Relaxed surfaces of MnFe6Co (R-3m)

Miller indices refer to the conventional cell with roughly a = 4.0 Å, c = 19.7 Å. A slab's termination, or an adsorbate's site, needn't be the most stable one. Unless it was free, the lattice is the bulk crystal's, which may come from another functional.

A (0001) slab (2 Co, 12 Fe and 2 Mn atoms, net moment 43.5 μB), relaxed in r2SCAN with the first 6 atoms held:
16
Lattice="4.0709 0 0 -2.0355 3.5255 0 0 0 26.6853" pbc="T T F"
Mn 0 2.35 11.255
Fe 0 0 12.171
Fe 2.035 1.175 12.868
Fe 0 2.35 13.817
Co 0 0 14.594
Fe 2.035 1.175 15.37
Fe 0 0 7.286
Co 2.035 1.175 8.008
Fe 0 2.35 8.599
Fe 0 0 9.638
Fe 2.035 1.175 10.367
Fe 0 2.35 16.28
Fe 0 0 17.014
Mn 2.035 1.175 17.997
Fe 0 2.35 18.694
Fe 0 0 19.415

A (11-20) slab (5 Co, 30 Fe and 5 Mn atoms, net moment 111 μB), relaxed in r2SCAN:
40
Lattice="7.0511 0 0 2.3504 6.6772 0 0 0 22.4219" pbc="T T F"
Mn 0 0 6.899
Fe 4.692 0.972 7.126
Fe 4.709 5.705 7.126
Fe 2.327 1.585 7.193
Fe 7.026 2.604 7.247
Fe 2.375 4.073 7.247
Fe 7.074 5.093 7.193
Co 4.701 3.339 7.297
Mn 3.526 0 9.139
Fe 1.15 0.888 9.132
Fe 8.251 5.789 9.132
Fe 5.862 1.613 9.174
Fe 3.508 2.543 9.204
Co 1.175 3.339 9.209
Fe 5.894 4.134 9.204
Fe 3.54 5.064 9.174
Mn 0 0 11.211
Fe 4.686 0.908 11.211
Fe 2.323 1.601 11.211
Fe 7.036 2.553 11.211
Co 4.701 3.339 11.211
Fe 2.366 4.125 11.211
Fe 7.078 5.076 11.211
Fe 4.715 5.769 11.211
Fe 5.862 1.613 13.248
Fe 3.508 2.543 13.218
Co 1.175 3.339 13.213
Fe 5.894 4.134 13.218
Fe 3.54 5.064 13.248
Mn 3.526 0 13.283
Fe 1.15 0.888 13.29
Fe 8.251 5.789 13.29
Co 4.701 3.339 15.125
Fe 2.327 1.585 15.229
Fe 7.026 2.604 15.174
Fe 2.375 4.073 15.174
Fe 7.074 5.093 15.229
Fe 4.692 0.972 15.295
Fe 4.709 5.705 15.295
Mn 0 0 15.523

A (01-18) slab (5 Co, 30 Fe and 5 Mn atoms, net moment 110.5 μB), relaxed in r2SCAN:
40
Lattice="4.0709 0 0 0 11.5314 0 0 0 22.5783" pbc="T T F"
Mn 0 5.921 6.99
Fe 2.035 1.335 7.192
Fe 2.035 4.384 7.209
Fe 0 8.738 7.217
Fe 0 2.939 7.321
Fe 2.035 7.424 7.346
Fe 2.035 10.186 7.311
Co 0 11.52 7.374
Fe 0 1.473 9.199
Mn 2.035 2.951 9.207
Fe 0 4.464 9.239
Fe 2.035 5.814 9.181
Fe 2.035 0.07 9.315
Fe 0 7.292 9.277
Co 2.035 8.707 9.307
Fe 0 10.084 9.251
Fe 0 2.949 11.217
Mn 0 0.068 11.289
Fe 2.035 1.559 11.312
Fe 2.035 4.442 11.306
Co 0 5.834 11.289
Fe 2.035 7.226 11.272
Fe 2.035 10.108 11.267
Fe 0 8.718 11.361
Fe 2.035 0.066 13.263
Fe 0 1.584 13.327
Co 2.035 2.96 13.271
Fe 0 4.375 13.301
Fe 0 7.204 13.339
Fe 2.035 5.853 13.397
Mn 2.035 8.717 13.372
Fe 0 10.195 13.379
Co 0 0.147 15.204
Fe 2.035 4.243 15.232
Fe 2.035 1.481 15.267
Fe 0 8.728 15.257
Fe 0 2.929 15.362
Fe 2.035 7.283 15.369
Fe 2.035 10.332 15.386
Mn 0 5.746 15.588

A (10-11) slab (6 Co, 36 Fe and 6 Mn atoms, net moment 134.3 μB), relaxed in r2SCAN:
48
Lattice="7.0788 0 0 2.3412 7.798 0 0 0 24.6965" pbc="T T F"
Mn 2.518 7.751 7.069
Fe 4.798 0.677 7.732
Fe 5.927 4.597 7.788
Fe 2.325 1.379 8.077
Fe 3.512 5.371 8.073
Fe 6.993 2.194 8.386
Fe 8.156 6.01 8.387
Co 4.693 2.84 8.908
Co 5.899 6.729 8.91
Fe 2.364 3.54 9.202
Fe 3.603 7.419 9.301
Fe 5.969 0.334 9.743
Fe 7.109 4.24 9.777
Fe 3.59 1.054 10.164
Fe 4.748 4.943 10.166
Mn 1.176 1.792 10.576
Mn 2.335 5.655 10.58
Fe 5.835 2.493 11.067
Fe 7.016 6.4 11.069
Fe 3.457 3.208 11.472
Fe 4.649 7.109 11.492
Fe 7.012 0.02 11.94
Fe 8.175 3.922 11.958
Co 4.71 0.711 12.348
Co 5.881 4.61 12.348
Fe 3.586 5.298 12.738
Fe 2.408 1.402 12.757
Fe 7.112 2.111 13.204
Fe 8.304 6.012 13.225
Fe 4.745 2.82 13.628
Fe 5.927 6.728 13.63
Mn 2.347 3.565 14.117
Mn 3.507 7.428 14.12
Fe 5.83 0.368 14.532
Fe 7.014 4.278 14.53
Fe 4.653 4.98 14.919
Fe 3.451 1.088 14.954
Fe 1.079 1.801 15.396
Fe 2.318 5.68 15.495
Co 5.862 2.491 15.786
Co 7.068 6.381 15.789
Fe 3.605 3.21 16.309
Fe 4.769 7.027 16.311
Fe 0.016 0.044 16.62
Fe 1.17 3.849 16.623
Fe 5.834 4.624 16.908
Fe 4.622 0.746 16.965
Mn 2.164 1.469 17.627

A (10-14) slab (4 Co, 24 Fe and 4 Mn atoms, net moment 89.9 μB), relaxed in r2SCAN with the first 16 atoms held:
32
Lattice="4.0709 0 0 0 8.1659 0 0 0 24.4489" pbc="T T F"
Fe 2.035 6.17 10.023
Mn 0 0 10.055
Fe 2.035 1.996 10.087
Co 0 4.083 10.055
Fe 0 2.102 11.45
Fe 2.035 4.125 11.463
Fe 0 6.071 11.53
Fe 2.035 8.093 11.543
Fe 0 0.034 12.906
Mn 2.035 2.029 12.938
Co 2.035 6.112 12.938
Fe 0 4.025 12.97
Fe 2.035 4.131 14.333
Fe 0 6.154 14.346
Fe 0 1.957 14.426
Fe 2.035 8.1 14.413
Mn 2.035 6.106 6.991
Fe 0 4.01 7.154
Fe 0 8.138 7.233
Co 2.035 2.224 7.333
Fe 2.035 0.055 8.51
Fe 0 2.078 8.584
Fe 0 6.035 8.585
Fe 2.035 4.088 8.658
Fe 2.035 2.075 15.834
Mn 0 4.074 15.85
Co 0 8.126 15.828
Fe 2.035 6.043 15.874
Fe 0 1.916 17.197
Fe 0 6.215 17.218
Fe 2.035 8.151 17.151
Fe 2.035 4.048 17.325

A (01-15) slab (8 Co, 48 Fe and 8 Mn atoms, net moment 178.1 μB), relaxed in r2SCAN:
64
Lattice="4.0709 0 0 0 17.7889 0 0 0 24.8667" pbc="T T F"
Mn 0 0.124 7.099
Fe 2.035 16.204 7.354
Fe 0 7.752 7.521
Fe 2.035 6.104 7.916
Fe 0 14.981 7.947
Fe 0 4.475 8.149
Fe 2.035 13.447 8.171
Co 2.035 3.187 8.576
Co 0 12.15 8.65
Fe 2.035 10.823 8.84
Fe 0 1.924 8.932
Fe 2.035 0.46 8.951
Fe 0 9.437 9.161
Fe 2.035 8.113 9.293
Fe 0 16.954 9.448
Mn 0 6.578 9.695
Mn 2.035 15.459 9.765
Fe 2.035 5.107 10.032
Fe 0 14.007 10.124
Fe 0 3.791 10.486
Fe 2.035 12.677 10.528
Fe 2.035 2.277 10.768
Fe 0 11.199 10.825
Co 0 0.93 11.128
Co 2.035 9.839 11.118
Fe 2.035 17.383 11.449
Fe 0 8.482 11.473
Fe 2.035 7.028 11.676
Fe 0 15.923 11.728
Fe 0 5.737 12.108
Fe 2.035 14.602 12.15
Mn 2.035 4.25 12.392
Mn 0 13.117 12.475
Fe 0 2.765 12.716
Fe 2.035 11.631 12.758
Fe 2.035 1.444 13.139
Fe 0 10.339 13.19
Fe 2.035 8.885 13.394
Fe 0 17.773 13.418
Co 0 7.528 13.748
Co 2.035 16.437 13.739
Fe 2.035 6.168 14.042
Fe 0 15.09 14.099
Fe 0 4.691 14.338
Fe 2.035 13.576 14.38
Fe 2.035 3.36 14.743
Fe 0 12.26 14.835
Mn 0 1.908 15.102
Mn 2.035 10.789 15.172
Fe 2.035 0.413 15.419
Fe 0 9.254 15.574
Fe 2.035 7.93 15.705
Fe 2.035 15.443 15.934
Fe 0 16.907 15.916
Fe 0 6.544 16.026
Co 2.035 5.217 16.217
Co 0 14.18 16.29
Fe 0 3.92 16.696
Fe 2.035 12.892 16.718
Fe 2.035 2.386 16.919
Fe 0 11.263 16.951
Fe 2.035 9.615 17.346
Fe 0 1.163 17.513
Mn 2.035 17.243 17.768

A (10-17) slab (10 Co, 60 Fe and 10 Mn atoms, net moment 225.1 μB), relaxed in r2SCAN:
80
Lattice="4.0709 0 0 0 21.1902 0 0 0 25.3893" pbc="T T F"
Co 0 6.195 7.348
Fe 2.035 10.221 7.49
Fe 0 20.848 7.503
Fe 2.035 4.409 7.775
Fe 0 14.868 7.783
Mn 0 2.327 8.047
Mn 2.035 12.903 8.049
Fe 0 8.584 8.073
Fe 2.035 19.222 8.098
Fe 2.035 6.775 8.518
Fe 0 17.354 8.534
Fe 2.035 0.441 8.712
Fe 0 11 8.7
Fe 2.035 15.384 8.961
Fe 0 4.712 9.063
Co 2.035 9.027 9.432
Co 0 19.612 9.414
Fe 0 13.307 9.618
Fe 2.035 2.727 9.651
Fe 0 7.051 10.005
Fe 2.035 17.654 9.981
Fe 0 0.797 10.18
Fe 2.035 11.387 10.171
Mn 0 15.69 10.443
Mn 2.035 5.105 10.507
Fe 0 9.494 10.723
Fe 2.035 20.091 10.729
Fe 0 3.164 11.01
Fe 2.035 13.783 10.958
Fe 2.035 7.493 11.296
Fe 0 18.086 11.295
Co 0 11.801 11.546
Co 2.035 1.201 11.562
Fe 2.035 16.029 11.938
Fe 0 5.43 11.95
Fe 2.035 9.806 12.157
Fe 0 20.398 12.164
Fe 0 14.098 12.445
Fe 2.035 3.489 12.486
Mn 0 7.858 12.695
Mn 2.035 18.453 12.695
Fe 0 1.617 12.944
Fe 2.035 12.227 12.904
Fe 2.035 5.909 13.233
Fe 0 16.508 13.225
Fe 0 10.285 13.439
Fe 2.035 20.877 13.452
Co 0 3.914 13.843
Co 2.035 14.514 13.827
Fe 2.035 8.223 14.093
Fe 0 18.82 14.094
Fe 2.035 1.932 14.432
Fe 0 12.551 14.379
Fe 0 6.222 14.666
Fe 2.035 16.814 14.66
Mn 0 0.026 14.946
Mn 2.035 10.611 14.882
Fe 2.035 4.329 15.219
Fe 0 14.919 15.209
Fe 0 8.665 15.385
Fe 2.035 19.252 15.408
Fe 2.035 12.988 15.738
Fe 0 2.409 15.771
Co 2.035 6.689 15.957
Co 0 17.294 15.975
Fe 0 11.003 16.326
Fe 2.035 0.332 16.428
Fe 0 4.716 16.69
Fe 2.035 15.275 16.677
Fe 2.035 8.941 16.871
Fe 0 19.552 16.855
Mn 2.035 2.812 17.341
Fe 0 7.132 17.316
Mn 0 13.389 17.343
Fe 2.035 17.684 17.291
Fe 0 0.847 17.606
Fe 2.035 11.307 17.615
Fe 2.035 5.495 17.899
Fe 0 16.058 17.887
Co 0 9.521 18.041

A (01-12) slab (4 Co, 24 Fe and 4 Mn atoms, net moment 88.8 μB), relaxed in r2SCAN with the first 12 atoms held:
32
Lattice="4.0709 0 0 0 7.0788 0 0 0 26.7777" pbc="T T F"
Fe 0 2.436 11.343
Fe 2.035 5.869 11.305
Fe 2.035 1.15 12.136
Fe 0 4.821 12.182
Co 0 0.028 12.987
Mn 2.035 3.567 12.987
Fe 0 2.313 13.791
Fe 2.035 5.984 13.837
Fe 0 4.699 14.631
Fe 2.035 1.265 14.668
Fe 2.035 3.651 15.508
Fe 0 7.058 15.461
Fe 0 4.52 7.152
Fe 2.035 1.327 7.363
Fe 0 7.021 7.992
Fe 2.035 3.638 8.146
Fe 0 2.322 8.698
Fe 2.035 6.017 8.758
Mn 0 4.749 9.642
Co 2.035 1.202 9.685
Fe 0 0.078 10.515
Fe 2.035 3.491 10.499
Mn 0 2.378 16.308
Co 2.035 5.954 16.275
Fe 0 4.816 17.136
Fe 2.035 1.148 17.225
Fe 2.035 3.514 17.981
Fe 0 0.121 18.119
Fe 2.035 5.874 18.623
Fe 0 2.512 18.847
Co 0 4.926 19.412
Mn 2.035 1.085 19.79

A (1 0 -1 10) slab (6 Co, 36 Fe and 6 Mn atoms, net moment 134.5 μB), relaxed in r2SCAN:
48
Lattice="4.0709 0 0 0 13.5163 0 0 0 24.6323" pbc="T T F"
Fe 0 7.304 7.231
Fe 0 9.837 7.514
Fe 2.035 2.746 7.656
Mn 2.035 5.471 7.8
Co 0 12.267 8.132
Fe 2.035 8.077 8.303
Fe 0 1.212 8.476
Fe 0 3.712 8.728
Fe 2.035 10.495 8.847
Fe 2.035 13.049 9.168
Fe 0 6.116 9.295
Mn 0 8.604 9.708
Co 2.035 1.883 9.762
Fe 2.035 4.323 10.133
Fe 0 11.12 10.085
Fe 2.035 6.815 10.526
Fe 0 0.033 10.627
Fe 0 2.545 10.972
Fe 2.035 9.196 11.09
Co 0 4.95 11.432
Mn 2.035 11.701 11.444
Fe 2.035 0.67 11.852
Fe 0 7.367 11.936
Fe 2.035 3.088 12.348
Fe 0 9.873 12.284
Fe 2.035 5.594 12.696
Fe 0 12.291 12.78
Mn 0 1.26 13.188
Co 2.035 8.011 13.201
Fe 0 3.765 13.543
Fe 2.035 10.416 13.66
Fe 2.035 12.928 14.005
Fe 0 6.146 14.107
Fe 2.035 1.842 14.548
Fe 0 8.638 14.499
Mn 2.035 4.357 14.925
Co 0 11.078 14.871
Fe 2.035 6.845 15.337
Fe 0 13.429 15.464
Fe 0 2.467 15.786
Fe 2.035 9.249 15.904
Fe 2.035 11.749 16.156
Fe 0 4.884 16.329
Co 2.035 0.694 16.5
Mn 0 7.49 16.832
Fe 0 10.215 16.977
Fe 2.035 3.125 17.119
Fe 2.035 5.657 17.402

A (11-26) slab (6 Co, 36 Fe and 6 Mn atoms, net moment 134.2 μB), relaxed in r2SCAN:
48
Lattice="7.0511 0 0 2.3504 7.8203 0 0 0 24.6492" pbc="T T F"
Fe 7.162 4.235 7.289
Fe 4.888 4.912 7.454
Fe 3.569 1.077 7.731
Mn 2.412 5.693 7.818
Co 1.265 1.807 8.16
Fe 5.89 2.412 8.407
Fe 7.055 6.528 8.396
Fe 3.568 3.268 8.846
Fe 4.698 7.077 8.807
Fe 7.021 0.062 9.279
Fe 1.215 3.899 9.267
Mn 5.886 4.645 9.707
Co 4.701 0.723 9.751
Fe 3.506 5.435 10.135
Fe 2.362 1.383 10.156
Fe 8.211 6.04 10.54
Fe 7.044 2.19 10.622
Fe 4.698 2.812 10.985
Fe 5.87 6.818 11.059
Mn 2.358 3.596 11.47
Co 3.525 7.484 11.451
Fe 5.886 0.323 11.884
Fe 7.047 4.368 11.933
Fe 4.683 4.966 12.276
Fe 3.543 1.138 12.373
Fe 1.179 1.736 12.717
Fe 2.341 5.781 12.765
Mn 5.868 2.509 13.18
Co 7.052 6.441 13.198
Fe 4.707 7.106 13.59
Fe 3.528 3.293 13.664
Fe 1.182 3.914 14.027
Fe 7.066 0.064 14.109
Fe 4.72 0.669 14.514
Fe 5.864 4.722 14.493
Mn 2.34 1.459 14.943
Co 3.525 5.382 14.898
Fe 7.011 2.206 15.382
Fe 8.257 6.042 15.37
Fe 4.658 2.837 15.803
Fe 5.879 6.848 15.842
Fe 2.336 3.692 16.242
Fe 3.522 7.397 16.253
Co 6.961 4.297 16.489
Mn 5.814 0.411 16.831
Fe 4.657 5.027 16.918
Fe 3.339 1.192 17.195
Fe 1.064 1.87 17.36

A (11-23) slab (6 Co, 36 Fe and 6 Mn atoms, net moment 133.2 μB), relaxed in r2SCAN with the first 18 atoms held:
48
Lattice="7.0511 0 0 -1.1752 6.9806 0 0 0 25.6853" pbc="T T F"
Fe 2.35 0.356 10.757
Fe 0 1.264 11.034
Co 4.701 2.006 11.26
Fe 2.35 2.749 11.487
Fe 0 3.657 11.764
Fe 4.701 4.324 11.967
Mn 2.35 5.2 12.234
Fe 0 6.076 12.501
Fe 4.701 6.743 12.704
Fe 3.526 0.67 12.981
Co 1.175 1.413 13.207
Fe 5.876 2.156 13.434
Fe 3.526 3.063 13.711
Fe 1.175 3.73 13.914
Mn 5.876 4.606 14.181
Fe 3.526 5.483 14.448
Fe 1.175 6.15 14.651
Fe 0 0.077 14.928
Fe 0.04 2.395 7.311
Co 4.764 3.123 7.581
Fe 2.376 3.776 7.702
Fe 0.055 4.782 7.928
Fe 4.745 5.462 8.015
Mn 2.384 6.404 8.087
Fe 1.185 0.348 8.559
Fe 5.871 0.93 8.808
Fe 3.49 1.816 9.102
Co 1.172 2.595 9.376
Fe 5.887 3.339 9.576
Fe 3.538 4.243 9.792
Fe 1.212 4.969 9.993
Mn 5.892 5.812 10.26
Fe 3.507 6.663 10.487
Co 4.706 0.831 15.153
Fe 2.358 1.575 15.407
Fe 0 2.468 15.664
Fe 4.705 3.168 15.902
Mn 2.338 4.027 16.138
Fe -0.026 4.877 16.387
Fe 4.686 5.565 16.609
Fe 2.352 6.494 16.867
Co 1.165 0.225 17.012
Fe 5.893 0.999 17.278
Fe 3.542 1.951 17.598
Fe 1.154 2.533 17.808
Mn 5.837 3.465 18.198
Fe 3.395 4.393 18.344
Fe 1.086 4.999 18.388

A (12-38) slab (9 Co, 54 Fe and 9 Mn atoms, net moment 201.7 μB), relaxed in r2SCAN:
72
Lattice="8.1659 0 0 -4.059 9.9766 0 0 0 23.767" pbc="T T F"
Fe 0.013 7.303 7.128
Mn 0.049 9.87 7.07
Fe 4.449 2.464 7.244
Fe 4.122 4.935 7.241
Fe -0.162 2.336 7.265
Fe 0.064 4.91 7.323
Fe 4.165 7.456 7.346
Co 4.062 9.888 7.391
Mn 2.131 3.377 8.149
Fe 1.988 0.834 8.267
Fe -2.048 5.83 8.331
Fe 2.159 5.921 8.333
Fe 2.019 8.343 8.293
Fe 6.161 0.882 8.384
Fe -1.932 8.346 8.371
Co 6.191 3.368 8.464
Fe 4.07 1.674 9.461
Fe 0.051 4.138 9.506
Mn 0.051 6.663 9.519
Fe 4.078 9.118 9.547
Fe 0.119 9.198 9.521
Fe 0.076 1.677 9.561
Fe 4.162 4.19 9.552
Co 4.129 6.662 9.566
Mn 2.085 0.022 10.694
Co 6.147 0.012 10.717
Fe 6.111 2.482 10.722
Fe 2.15 2.555 10.68
Fe 2.061 5.004 10.667
Fe -2.046 7.471 10.683
Fe 2.135 7.522 10.736
Fe -1.943 5.019 10.765
Fe 0.014 8.331 11.829
Fe -0.028 0.807 11.857
Fe 4.166 0.881 11.884
Mn 0.048 3.342 11.883
Co 4.131 3.342 11.883
Fe 4.096 5.803 11.883
Fe 0.124 5.877 11.91
Fe 4.189 8.329 11.938
Fe 2.039 1.665 13.002
Fe 2.151 4.201 13.045
Co 2.115 6.671 13.05
Fe 2.068 9.139 13.031
Fe 6.201 1.68 13.099
Fe 6.112 4.129 13.087
Mn -1.989 6.662 13.073
Fe -1.917 9.19 13.084
Mn 0.045 0.021 14.248
Co 4.133 0.021 14.201
Fe 4.1 2.493 14.215
Fe 0.02 5.007 14.206
Fe 0.125 7.542 14.22
Fe 4.084 7.462 14.246
Fe 0.045 2.545 14.261
Fe 4.192 5.009 14.305
Co 2.071 3.315 15.303
Fe 6.103 0.762 15.434
Fe 2.144 0.854 15.436
Fe 2.101 5.802 15.383
Fe -2.031 8.314 15.396
Fe -1.892 5.85 15.499
Fe 2.183 8.318 15.474
Mn 6.13 3.307 15.618
Fe 0.032 1.774 16.444
Co 0.141 6.772 16.376
Fe 0.038 9.204 16.421
Fe 4.14 1.748 16.526
Fe 3.813 4.22 16.523
Fe 0.258 4.348 16.502
Fe 4.19 9.357 16.638
Mn 4.154 6.79 16.697

A (1 0 -1 16) slab (9 Co, 54 Fe and 9 Mn atoms, net moment 201.8 μB), relaxed in r2SCAN:
72
Lattice="4.0709 0 0 0 19.9533 0 0 0 23.8715" pbc="T T F"
Mn 0 6.422 7.051
Fe 0 8.978 7.246
Fe 0 14.135 7.236
Fe 0 1.47 7.274
Fe 0 3.883 7.328
Fe 0 11.592 7.347
Fe 0 18.969 7.359
Co 0 16.559 7.488
Fe 2.035 5 8.262
Mn 2.035 10.078 8.317
Fe 2.035 12.612 8.3
Fe 2.035 17.551 8.345
Co 2.035 0.032 8.385
Fe 2.035 2.477 8.385
Fe 2.035 7.488 8.354
Fe 2.035 15.015 8.447
Fe 0 0.84 9.539
Fe 0 5.796 9.532
Fe 0 8.323 9.502
Co 0 3.312 9.564
Fe 0 10.774 9.64
Mn 0 13.279 9.624
Fe 0 15.798 9.605
Fe 0 18.281 9.648
Fe 2.035 4.191 10.652
Co 2.035 6.664 10.683
Fe 2.035 11.662 10.731
Fe 2.035 19.148 10.69
Fe 2.035 1.66 10.795
Fe 2.035 9.137 10.78
Mn 2.035 16.626 10.814
Fe 2.035 14.1 10.898
Fe 0 7.507 11.846
Mn 0 0 11.936
Fe 0 2.522 11.855
Fe 0 4.979 11.909
Co 0 9.977 11.936
Fe 0 12.446 12.026
Fe 0 14.974 11.962
Fe 0 17.431 12.016
Fe 2.035 5.853 12.973
Mn 2.035 3.327 13.057
Fe 2.035 8.292 13.141
Fe 2.035 10.816 13.091
Fe 2.035 18.293 13.076
Fe 2.035 0.805 13.182
Co 2.035 13.289 13.188
Fe 2.035 15.763 13.219
Fe 0 1.673 14.224
Mn 0 6.675 14.247
Fe 0 9.179 14.231
Fe 0 4.155 14.266
Fe 0 14.157 14.339
Co 0 16.642 14.307
Fe 0 19.113 14.332
Fe 0 11.63 14.37
Fe 2.035 4.938 15.425
Fe 2.035 2.402 15.526
Fe 2.035 12.465 15.518
Fe 2.035 17.476 15.487
Co 2.035 19.921 15.486
Fe 2.035 7.341 15.572
Mn 2.035 9.875 15.555
Fe 2.035 14.953 15.61
Co 0 3.394 16.384
Fe 0 0.984 16.512
Fe 0 8.362 16.524
Fe 0 16.07 16.544
Fe 0 5.819 16.636
Fe 0 10.976 16.625
Fe 0 18.484 16.597
Mn 0 13.531 16.82

A (10-10) slab (9 Co, 54 Fe and 9 Mn atoms, net moment 202.8 μB), relaxed in r2SCAN:
72
Lattice="4.0709 0 0 0 20.0316 0 0 0 23.6814" pbc="T T F"
Mn 0 0.109 6.956
Fe 0 7.943 7.139
Fe 0 12.635 7.062
Fe 0 5.141 7.19
Fe 0 15.103 7.245
Fe 0 2.724 7.272
Fe 0 17.568 7.302
Co 0 10.262 7.436
Fe 2.035 1.595 8.227
Mn 2.035 6.686 8.205
Fe 2.035 14.208 8.229
Fe 2.035 19.037 8.183
Fe 2.035 4.12 8.288
Fe 2.035 9.26 8.306
Fe 2.035 11.737 8.297
Co 2.035 16.646 8.354
Fe 0 0.926 9.381
Co 0 3.366 9.504
Fe 0 5.807 9.461
Fe 0 8.334 9.48
Mn 0 13.372 9.465
Fe 0 15.92 9.511
Fe 0 18.433 9.49
Fe 0 10.833 9.611
Mn 2.035 -0.001 10.601
Fe 2.035 2.564 10.631
Fe 2.035 7.586 10.647
Fe 2.035 5.077 10.664
Co 2.035 10.016 10.715
Fe 2.035 12.436 10.7
Fe 2.035 14.954 10.66
Fe 2.035 17.474 10.677
Fe 0 1.601 11.762
Fe 0 4.124 11.832
Mn 0 6.677 11.841
Fe 0 9.23 11.85
Fe 0 14.261 11.84
Co 0 16.693 11.841
Fe 0 19.125 11.842
Fe 0 11.754 11.919
Fe 2.035 0.919 12.981
Co 2.035 3.338 12.967
Fe 2.035 5.769 13.035
Fe 2.035 8.278 13.017
Fe 2.035 15.912 13.005
Fe 2.035 18.432 13.021
Fe 2.035 10.791 13.051
Mn 2.035 13.356 13.081
Fe 0 2.522 14.071
Fe 0 5.02 14.202
Fe 0 7.547 14.22
Co 0 9.988 14.178
Fe 0 14.953 14.192
Fe 0 17.466 14.171
Mn 0 20.014 14.216
Fe 0 12.429 14.3
Co 2.035 16.74 15.328
Fe 2.035 1.618 15.384
Fe 2.035 4.094 15.376
Fe 2.035 9.235 15.393
Mn 2.035 6.668 15.476
Fe 2.035 11.759 15.455
Fe 2.035 14.349 15.499
Fe 2.035 19.178 15.453
Co 0 3.092 16.245
Fe 0 10.63 16.409
Fe 0 15.818 16.38
Fe 0 18.284 16.436
Fe 0 5.412 16.542
Fe 0 8.213 16.492
Fe 0 0.72 16.62
Mn 0 13.245 16.726

A (02-21) slab (12 Co, 72 Fe and 12 Mn atoms, net moment 269.4 μB), relaxed in r2SCAN:
96
Lattice="4.0709 0 0 0 26.8121 0 0 0 24.8159" pbc="T T F"
Fe 0 12.445 7.349
Co 0 9.976 7.441
Fe 2.035 25.735 7.462
Fe 2.035 1.49 7.7
Fe 0 14.965 7.667
Mn 2.035 6.679 7.805
Mn 0 20.079 7.842
Fe 0 17.458 7.932
Fe 2.035 4.023 7.975
Fe 2.035 9.186 8.4
Fe 0 22.67 8.361
Fe 2.035 11.592 8.499
Fe 2.035 14.049 8.592
Fe 0 25.073 8.63
Fe 0 0.668 8.661
Co 0 3.053 8.95
Co 2.035 16.459 8.9
Fe 2.035 18.854 8.933
Fe 0 5.449 8.966
Fe 0 8.022 9.209
Fe 2.035 21.449 9.229
Fe 2.035 23.956 9.479
Fe 0 10.572 9.632
Mn 0 13.123 9.764
Mn 2.035 26.512 9.822
Fe 2.035 2.23 10.034
Fe 0 15.648 9.993
Fe 2.035 4.735 10.211
Fe 0 18.156 10.178
Fe 2.035 7.258 10.319
Fe 0 20.698 10.327
Co 2.035 9.679 10.71
Co 0 23.098 10.672
Fe 2.035 12.102 10.915
Fe 0 25.503 10.966
Fe 0 1.188 11.131
Fe 2.035 14.594 11.075
Fe 0 3.682 11.327
Fe 2.035 17.097 11.279
Mn 2.035 19.651 11.424
Mn 0 6.235 11.458
Fe 0 8.777 11.718
Fe 2.035 22.201 11.716
Fe 0 11.291 12.041
Fe 2.035 24.682 12.044
Fe 2.035 0.384 12.243
Fe 0 13.802 12.199
Co 2.035 2.806 12.431
Co 0 16.221 12.385
Fe 2.035 5.226 12.617
Fe 0 18.644 12.573
Fe 2.035 7.736 12.775
Fe 0 21.157 12.772
Fe 2.035 10.251 13.098
Fe 0 23.638 13.1
Mn 2.035 12.792 13.358
Mn 0 26.189 13.392
Fe 0 1.931 13.537
Fe 2.035 15.345 13.489
Fe 0 4.433 13.741
Fe 2.035 17.839 13.685
Fe 0 6.926 13.901
Fe 2.035 20.336 13.85
Co 0 9.348 14.105
Co 2.035 22.741 14.144
Fe 0 11.77 14.497
Fe 2.035 25.142 14.489
Fe 2.035 0.871 14.638
Fe 0 14.292 14.605
Fe 2.035 3.379 14.823
Fe 0 16.798 14.781
Mn 0 19.327 14.994
Mn 2.035 5.904 15.052
Fe 2.035 8.456 15.184
Fe 0 21.883 15.337
Fe 2.035 11.006 15.607
Fe 0 24.391 15.587
Fe 2.035 13.579 15.85
Fe 0 0.173 15.882
Co 0 2.568 15.916
Co 2.035 15.974 15.866
Fe 0 4.979 16.224
Fe 2.035 18.359 16.155
Fe 2.035 20.766 16.186
Fe 0 7.435 16.317
Fe 0 9.841 16.416
Fe 2.035 23.169 16.455
Fe 0 15.005 16.841
Fe 2.035 1.569 16.884
Mn 0 12.349 17.011
Mn 2.035 25.761 16.974
Fe 2.035 4.063 17.149
Fe 0 17.538 17.116
Co 2.035 9.051 17.375
Fe 0 20.104 17.354
Fe 2.035 6.582 17.466
